Relaxed structures: Cd(0001) on TaN(11−20) (ε-TaN structure)

The metal film is strained to fit the substrate, and the learned potential PET-MAD placed it. DFT then relaxed the substrate's upper half and the film's two nearest planes, with the rest of the film rigid.

The interface (72 Cd, 60 N and 60 Ta atoms), relaxed in r2SCAN+rVV10:
192
Lattice="-8.9876 0 0 0 -14.5213 0 0 0 31.889" pbc="T T F"
N -7.264 -11.617 5.5
N -1.728 -11.617 5.5
N -7.264 -8.713 5.5
N -1.728 -8.713 5.5
N -7.264 -5.809 5.5
N -1.728 -5.808 5.5
N -7.264 -2.905 5.5
N -1.728 -2.904 5.5
N -7.264 0 5.5
N -1.728 0 5.5
Ta -6.167 -13.07 6.363
Ta -2.825 -13.069 6.363
Ta -6.167 -10.165 6.363
Ta -2.825 -10.165 6.363
Ta -6.167 -7.261 6.363
Ta -2.825 -7.261 6.363
Ta -6.167 -4.357 6.363
Ta -2.825 -4.356 6.363
Ta -6.167 -1.453 6.363
Ta -2.825 -1.452 6.363
N -4.496 -11.617 6.464
Ta -0.002 -11.617 6.491
N -4.496 -8.713 6.464
Ta -0.002 -8.713 6.491
N -4.496 -5.809 6.464
Ta -0.002 -5.808 6.491
N -4.496 -2.904 6.464
Ta -0.002 -2.904 6.491
N -4.496 0 6.464
Ta -0.002 0 6.491
Ta -4.494 -11.617 8.682
Ta -4.494 -8.713 8.682
Ta -4.494 -5.809 8.682
Ta -4.494 -2.904 8.682
Ta -4.494 0 8.682
Ta -7.449 -13.069 8.846
Ta -1.54 -13.07 8.845
Ta -7.449 -10.165 8.846
Ta -1.54 -10.165 8.845
Ta -7.449 -7.261 8.846
Ta -1.54 -7.261 8.845
Ta -7.449 -4.357 8.846
Ta -1.54 -4.357 8.845
Ta -7.449 -1.452 8.846
Ta -1.54 -1.453 8.845
N -0.001 -11.617 9.249
N -0.001 -8.713 9.249
N -0.001 -5.809 9.249
N -0.001 -2.905 9.249
N -0.001 0 9.249
N -6.259 -11.617 9.819
N -2.729 -11.617 9.819
N -6.259 -8.713 9.819
N -2.729 -8.713 9.819
N -6.259 -5.809 9.819
N -2.729 -5.809 9.819
N -6.259 -2.904 9.819
N -2.729 -2.904 9.819
N -6.259 0 9.819
N -2.729 0 9.819
Ta -0.002 -11.615 11.329
Ta -0.003 -8.714 11.33
Ta -0.004 -5.807 11.327
Ta -0.003 -2.9 11.331
Ta -0.002 0.001 11.33
Ta -5.987 -13.068 11.401
Ta -3.004 -13.068 11.4
Ta -5.987 -10.164 11.408
Ta -3.004 -10.164 11.408
Ta -5.987 -7.261 11.401
Ta -3.005 -7.26 11.402
Ta -5.987 -4.353 11.404
Ta -3.005 -4.354 11.405
Ta -5.988 -1.451 11.411
Ta -3.003 -1.451 11.411
N -4.496 -14.519 12.226
N -4.496 -11.615 12.222
N -4.496 -8.714 12.227
N -4.497 -5.805 12.215
N -4.497 -2.899 12.232
N -7.252 -11.613 12.343
N -1.74 -11.612 12.344
N -7.252 -5.806 12.334
N -1.742 -5.805 12.338
N -7.254 0 12.348
N -1.739 0 12.349
N -7.255 -8.716 12.352
N -1.738 -8.715 12.354
N -7.257 -2.897 12.356
N -1.737 -2.899 12.358
Ta -7.463 -13.063 13.923
Ta -1.53 -13.063 13.923
Ta -7.458 -10.176 13.936
Ta -1.536 -10.176 13.937
Ta -7.461 -7.25 13.92
Ta -1.534 -7.25 13.923
Ta -7.461 -4.363 13.927
Ta -1.535 -4.363 13.931
Ta -7.457 -1.438 13.94
Ta -1.536 -1.438 13.941
Ta -4.497 -13.063 13.97
Ta -4.497 -10.175 13.985
Ta -4.498 -7.251 13.97
Ta -4.498 -4.361 13.979
Ta -4.496 -1.438 13.986
N -0.003 -14.507 14.516
N -0.003 -11.618 14.502
N -0.004 -8.71 14.532
N -0.004 -5.81 14.471
N -0.004 -2.899 14.54
N -5.992 -14.506 14.634
N -3.003 -14.505 14.634
N -5.992 -11.62 14.625
N -3.002 -11.62 14.626
N -5.99 -8.709 14.638
N -3.006 -8.709 14.638
N -5.994 -5.811 14.6
N -3.006 -5.811 14.602
N -5.99 -2.896 14.643
N -3.007 -2.896 14.644
Cd -6.01 -13.168 16.93
Cd -3.007 -13.164 16.931
Cd -0.014 -13.174 16.935
Cd -0.001 -8.413 16.917
Cd -0.011 -3.292 16.918
Cd -5.999 -8.412 16.971
Cd -2.995 -8.41 16.978
Cd -6.006 -3.297 16.979
Cd -3.004 -3.292 16.984
Cd -7.505 -5.816 17.229
Cd -4.496 -5.812 17.233
Cd -1.498 -5.811 17.257
Cd -7.506 -10.761 17.879
Cd -4.508 -10.76 17.896
Cd -1.508 -10.76 17.88
Cd -7.508 -0.996 17.968
Cd -4.511 -0.981 17.976
Cd -1.511 -0.987 17.969
Cd -6.016 -6.702 19.802
Cd -3.016 -6.701 19.829
Cd -0.023 -6.694 19.864
Cd -6.02 -11.461 20.485
Cd -3.024 -11.462 20.485
Cd -0.027 -11.459 20.483
Cd -6.02 -1.908 20.545
Cd -3.022 -1.907 20.539
Cd -0.028 -1.904 20.548
Cd -7.52 -13.912 20.697
Cd -4.525 -13.914 20.712
Cd -1.528 -13.912 20.702
Cd -7.51 -4.366 20.691
Cd -4.518 -4.372 20.701
Cd -1.522 -4.362 20.711
Cd -7.514 -8.962 20.791
Cd -4.524 -8.962 20.792
Cd -1.526 -8.97 20.788
Cd -6.029 -13.162 23.46
Cd -3.033 -13.162 23.46
Cd -0.037 -13.162 23.46
Cd -7.527 -10.742 23.46
Cd -4.531 -10.742 23.46
Cd -1.535 -10.742 23.46
Cd -6.029 -8.321 23.46
Cd -3.033 -8.321 23.46
Cd -0.037 -8.321 23.46
Cd -7.527 -5.901 23.46
Cd -4.531 -5.901 23.46
Cd -1.535 -5.901 23.46
Cd -6.029 -3.481 23.46
Cd -3.033 -3.481 23.46
Cd -0.037 -3.481 23.46
Cd -7.527 -1.061 23.46
Cd -4.531 -1.061 23.46
Cd -1.535 -1.061 23.46
Cd -7.527 -13.969 26.246
Cd -4.531 -13.969 26.246
Cd -1.535 -13.969 26.246
Cd -6.029 -11.548 26.246
Cd -3.033 -11.548 26.246
Cd -0.037 -11.548 26.246
Cd -7.527 -9.128 26.246
Cd -4.531 -9.128 26.246
Cd -1.535 -9.128 26.246
Cd -6.029 -6.708 26.246
Cd -3.033 -6.708 26.246
Cd -0.037 -6.708 26.246
Cd -7.527 -4.288 26.246
Cd -4.531 -4.288 26.246
Cd -1.535 -4.288 26.246
Cd -6.029 -1.867 26.246
Cd -3.033 -1.867 26.246
Cd -0.037 -1.867 26.246

The strained film alone (72 Cd atoms), relaxed in r2SCAN+rVV10:
72
Lattice="-8.9876 0 0 0 -14.5213 0 0 0 31.889" pbc="T T F"
Cd -7.533 -5.955 17.75
Cd -7.532 -10.775 17.797
Cd -4.537 -10.775 17.79
Cd -1.54 -10.775 17.794
Cd -6.033 -8.368 17.767
Cd -3.038 -8.362 17.776
Cd -0.043 -8.371 17.769
Cd -4.537 -5.947 17.774
Cd -1.54 -5.947 17.766
Cd -7.533 -1.111 17.783
Cd -4.537 -1.111 17.788
Cd -1.54 -1.109 17.788
Cd -6.032 -13.216 17.889
Cd -3.038 -13.217 17.89
Cd -0.041 -13.214 17.884
Cd -6.035 -3.53 17.851
Cd -3.038 -3.529 17.858
Cd -0.043 -3.53 17.863
Cd -6.033 -6.738 20.622
Cd -3.033 -6.741 20.637
Cd -0.035 -6.736 20.614
Cd -7.527 -13.99 20.722
Cd -4.531 -13.99 20.727
Cd -1.534 -13.99 20.725
Cd -6.028 -11.561 20.664
Cd -3.033 -11.561 20.662
Cd -0.037 -11.56 20.664
Cd -7.528 -9.14 20.706
Cd -4.534 -9.144 20.703
Cd -1.535 -9.143 20.705
Cd -7.526 -4.326 20.725
Cd -4.532 -4.318 20.691
Cd -1.536 -4.32 20.7
Cd -6.03 -1.891 20.679
Cd -3.031 -1.888 20.685
Cd -0.034 -1.892 20.677
Cd -6.029 -13.162 23.46
Cd -3.033 -13.162 23.46
Cd -0.037 -13.162 23.46
Cd -7.527 -10.742 23.46
Cd -4.531 -10.742 23.46
Cd -1.535 -10.742 23.46
Cd -6.029 -8.321 23.46
Cd -3.033 -8.321 23.46
Cd -0.037 -8.321 23.46
Cd -7.527 -5.901 23.46
Cd -4.531 -5.901 23.46
Cd -1.535 -5.901 23.46
Cd -6.029 -3.481 23.46
Cd -3.033 -3.481 23.46
Cd -0.037 -3.481 23.46
Cd -7.527 -1.061 23.46
Cd -4.531 -1.061 23.46
Cd -1.535 -1.061 23.46
Cd -7.527 -13.969 26.246
Cd -4.531 -13.969 26.246
Cd -1.535 -13.969 26.246
Cd -6.029 -11.548 26.246
Cd -3.033 -11.548 26.246
Cd -0.037 -11.548 26.246
Cd -7.527 -9.128 26.246
Cd -4.531 -9.128 26.246
Cd -1.535 -9.128 26.246
Cd -6.029 -6.708 26.246
Cd -3.033 -6.708 26.246
Cd -0.037 -6.708 26.246
Cd -7.527 -4.288 26.246
Cd -4.531 -4.288 26.246
Cd -1.535 -4.288 26.246
Cd -6.029 -1.867 26.246
Cd -3.033 -1.867 26.246
Cd -0.037 -1.867 26.246

The substrate's slab alone (60 N and 60 Ta atoms), relaxed in r2SCAN+rVV10:
120
Lattice="-8.9876 0 0 0 -14.5213 0 0 0 31.889" pbc="T T F"
N -7.264 -11.617 5.5
N -1.728 -11.617 5.5
N -7.264 -8.713 5.5
N -1.728 -8.713 5.5
N -7.264 -5.809 5.5
N -1.728 -5.808 5.5
N -7.264 -2.905 5.5
N -1.728 -2.904 5.5
N -7.264 0 5.5
N -1.728 0 5.5
Ta -6.167 -13.07 6.363
Ta -2.825 -13.069 6.363
Ta -6.167 -10.165 6.363
Ta -2.825 -10.165 6.363
Ta -6.167 -7.261 6.363
Ta -2.825 -7.261 6.363
Ta -6.167 -4.357 6.363
Ta -2.825 -4.356 6.363
Ta -6.167 -1.453 6.363
Ta -2.825 -1.452 6.363
N -4.496 -11.617 6.464
Ta -0.002 -11.617 6.491
N -4.496 -8.713 6.464
Ta -0.002 -8.713 6.491
N -4.496 -5.809 6.464
Ta -0.002 -5.808 6.491
N -4.496 -2.904 6.464
Ta -0.002 -2.904 6.491
N -4.496 0 6.464
Ta -0.002 0 6.491
Ta -4.494 -11.617 8.682
Ta -4.494 -8.713 8.682
Ta -4.494 -5.809 8.682
Ta -4.494 -2.904 8.682
Ta -4.494 0 8.682
Ta -7.449 -13.069 8.846
Ta -1.54 -13.07 8.845
Ta -7.449 -10.165 8.846
Ta -1.54 -10.165 8.845
Ta -7.449 -7.261 8.846
Ta -1.54 -7.261 8.845
Ta -7.449 -4.357 8.846
Ta -1.54 -4.357 8.845
Ta -7.449 -1.452 8.846
Ta -1.54 -1.453 8.845
N -0.001 -11.617 9.249
N -0.001 -8.713 9.249
N -0.001 -5.809 9.249
N -0.001 -2.905 9.249
N -0.001 0 9.249
N -6.259 -11.617 9.819
N -2.729 -11.617 9.819
N -6.259 -8.713 9.819
N -2.729 -8.713 9.819
N -6.259 -5.809 9.819
N -2.729 -5.809 9.819
N -6.259 -2.904 9.819
N -2.729 -2.904 9.819
N -6.259 0 9.819
N -2.729 0 9.819
Ta -0.001 -11.617 11.334
Ta -0.001 -8.713 11.334
Ta -0.001 -5.809 11.334
Ta -0.001 -2.905 11.334
Ta -0.001 0 11.334
Ta -5.988 -13.069 11.401
Ta -3 -13.069 11.401
Ta -5.988 -10.165 11.401
Ta -3 -10.165 11.401
Ta -5.988 -7.261 11.401
Ta -3 -7.261 11.401
Ta -5.988 -4.356 11.401
Ta -3 -4.356 11.401
Ta -5.988 -1.452 11.401
Ta -3 -1.452 11.401
N -4.494 -11.617 12.217
N -4.494 -8.713 12.217
N -4.494 -5.809 12.217
N -4.494 -2.904 12.217
N -4.494 0 12.217
N -7.249 -11.617 12.341
N -1.741 -11.617 12.342
N -7.249 -8.713 12.341
N -1.741 -8.713 12.342
N -7.249 -5.809 12.341
N -1.741 -5.809 12.342
N -7.249 -2.905 12.341
N -1.741 -2.905 12.342
N -7.249 0 12.341
N -1.741 0 12.342
Ta -7.453 -13.069 13.948
Ta -1.537 -13.069 13.948
Ta -7.453 -10.165 13.948
Ta -1.537 -10.165 13.948
Ta -7.453 -7.261 13.948
Ta -1.537 -7.261 13.948
Ta -7.453 -4.357 13.948
Ta -1.537 -4.357 13.948
Ta -7.453 -1.452 13.948
Ta -1.537 -1.452 13.948
Ta -4.495 -13.07 14.002
Ta -4.495 -10.166 14.002
Ta -4.495 -7.261 14.002
Ta -4.495 -4.357 14.002
Ta -4.495 -1.453 14.002
N -0.001 -11.617 14.477
N -0.001 -8.713 14.477
N -0.001 -5.809 14.477
N -0.001 -2.905 14.477
N -0.001 0 14.477
N -5.987 -11.617 14.606
N -3.002 -11.617 14.606
N -5.987 -8.713 14.606
N -3.002 -8.713 14.606
N -5.987 -5.809 14.606
N -3.002 -5.809 14.606
N -5.987 -2.905 14.606
N -3.002 -2.905 14.606
N -5.987 -0.001 14.606
N -3.002 -0.001 14.606

The strained film alone (72 Cd atoms), relaxed in r2SCAN+rVV10:
72
Lattice="-8.9876 0 0 0 -14.5213 0 0 0 31.889" pbc="T T F"
Cd -6.364 -13.143 16.699
Cd -3.368 -13.143 16.699
Cd -0.372 -13.143 16.699
Cd -7.861 -10.723 16.699
Cd -4.866 -10.723 16.699
Cd -1.87 -10.723 16.699
Cd -6.364 -8.303 16.699
Cd -3.368 -8.303 16.699
Cd -0.372 -8.303 16.699
Cd -7.861 -5.883 16.699
Cd -4.866 -5.883 16.699
Cd -1.87 -5.883 16.699
Cd -6.364 -3.463 16.699
Cd -3.368 -3.463 16.699
Cd -0.372 -3.463 16.699
Cd -7.862 -1.042 16.699
Cd -4.866 -1.042 16.699
Cd -1.87 -1.042 16.699
Cd -7.858 -13.961 19.604
Cd -4.862 -13.961 19.604
Cd -1.867 -13.961 19.604
Cd -6.36 -11.541 19.604
Cd -3.364 -11.541 19.604
Cd -0.368 -11.541 19.604
Cd -7.858 -9.121 19.604
Cd -4.862 -9.121 19.604
Cd -1.867 -9.121 19.604
Cd -6.36 -6.7 19.604
Cd -3.364 -6.7 19.604
Cd -0.368 -6.7 19.604
Cd -7.858 -4.28 19.604
Cd -4.862 -4.28 19.604
Cd -1.867 -4.28 19.604
Cd -6.36 -1.86 19.604
Cd -3.364 -1.86 19.604
Cd -0.368 -1.86 19.604
Cd -6.36 -13.148 22.421
Cd -3.364 -13.148 22.421
Cd -0.368 -13.148 22.421
Cd -7.858 -10.728 22.421
Cd -4.862 -10.728 22.421
Cd -1.866 -10.728 22.421
Cd -6.36 -8.307 22.421
Cd -3.364 -8.307 22.421
Cd -0.368 -8.307 22.421
Cd -7.858 -5.887 22.421
Cd -4.862 -5.887 22.421
Cd -1.866 -5.887 22.421
Cd -6.36 -3.467 22.421
Cd -3.364 -3.467 22.421
Cd -0.368 -3.467 22.421
Cd -7.858 -1.047 22.421
Cd -4.862 -1.047 22.421
Cd -1.866 -1.047 22.421
Cd -7.858 -13.954 25.207
Cd -4.862 -13.954 25.207
Cd -1.866 -13.954 25.207
Cd -6.36 -11.534 25.207
Cd -3.364 -11.534 25.207
Cd -0.368 -11.534 25.207
Cd -7.858 -9.114 25.207
Cd -4.862 -9.114 25.207
Cd -1.866 -9.114 25.207
Cd -6.36 -6.694 25.207
Cd -3.364 -6.694 25.207
Cd -0.368 -6.694 25.207
Cd -7.858 -4.274 25.207
Cd -4.862 -4.274 25.207
Cd -1.866 -4.274 25.207
Cd -6.36 -1.853 25.207
Cd -3.364 -1.853 25.207
Cd -0.368 -1.853 25.207
